Relaxed structures: AlP/In0.5625Ga0.4375P on GaAs(001)

Each layer is strained to the substrate's lattice, and an alloy is one quasirandom cell.

A superlattice of the two layers (Al24Ga11In13P48), relaxed in r2SCAN:
96
Lattice="7.9917 0 0 0 7.9917 0 0 0 32.9612" pbc="T T T"
Al 4.01 4.009 0.631
Al 7.976 4.008 0.615
Al 4.01 7.976 0.629
Al 7.977 7.976 0.588
P 1.993 3.995 1.921
P 1.988 7.99 1.91
P 6.004 7.972 1.943
P 5.998 4.012 1.954
Al 1.994 1.995 3.238
Al 5.997 1.995 3.245
Al 1.994 5.994 3.242
Al 5.997 5.994 3.275
P 0.002 1.996 4.565
P 3.993 1.995 4.56
P 0.008 5.993 4.577
P 3.987 5.994 4.571
Al 0.002 0.001 5.886
Al 3.992 0 5.885
Al 0.002 3.992 5.886
Al 3.992 3.992 5.886
P 1.996 0 7.204
P 1.995 3.993 7.207
P 5.995 3.994 7.203
P 5.994 7.991 7.2
Al 1.994 1.994 8.521
Al 5.996 1.994 8.52
Al 1.994 5.995 8.522
Al 5.996 5.995 8.521
P 0.001 1.989 9.846
P 3.994 1.996 9.827
P 3.995 5.993 9.832
P 0 6 9.85
Al 3.994 0.002 11.145
Al 3.993 3.992 11.142
Al 0.002 0.002 11.186
Al 0.002 3.992 11.154
P 2.023 0.002 12.494
P 5.969 0.007 12.482
P 2.003 3.992 12.467
P 5.988 3.987 12.455
Al 2.019 2.01 13.806
Al 5.972 2.01 13.801
Al 2.02 5.981 13.796
Al 5.974 5.981 13.768
P 7.978 6.008 15.022
P 7.99 1.981 15.056
P 4.014 5.909 15.123
P 3.997 2.084 15.157
In 7.973 4.009 16.549
Ga 4.013 4.014 16.562
In 4.013 7.978 16.608
In 7.969 7.974 16.607
P 2.09 4.078 17.939
P 5.902 3.994 18.013
P 1.995 7.9 18.113
P 5.991 0.008 18.186
Ga 5.976 2.058 19.428
Ga 2.013 5.931 19.402
Ga 5.977 5.94 19.404
In 2.011 2.053 19.456
P 3.998 5.897 20.733
P 7.987 5.885 20.711
P 7.873 2.106 20.836
P 4.112 2.098 20.861
Ga 4.033 4.039 22.197
Ga 7.953 4.037 22.194
In 4.033 7.954 22.211
In 7.947 7.954 22.213
P 1.999 4.006 23.456
P 5.992 4.108 23.58
P 2.006 0.009 23.675
P 5.977 7.886 23.796
In 2.024 2.076 25.104
In 5.976 2.064 25.11
In 2.022 5.934 25.101
Ga 5.98 5.933 25.103
P 7.886 5.958 26.473
P 0.006 2.017 26.598
P 4.111 5.872 26.563
P 4 2.126 26.69
In 7.948 7.943 28.031
In 4.036 7.956 28.024
Ga 4.043 4.041 28.077
In 7.959 4.031 28.085
P 2.103 4.117 29.442
P 1.999 7.87 29.5
P 5.988 0 29.626
P 5.902 4.002 29.569
In 2.018 2.012 30.855
Ga 5.971 2.012 30.912
Ga 2.022 5.979 30.895
Ga 5.975 5.984 30.913
P 0.005 5.975 32.216
P 4.079 1.997 32.329
P 7.906 2.012 32.284
P 3.995 5.993 32.26
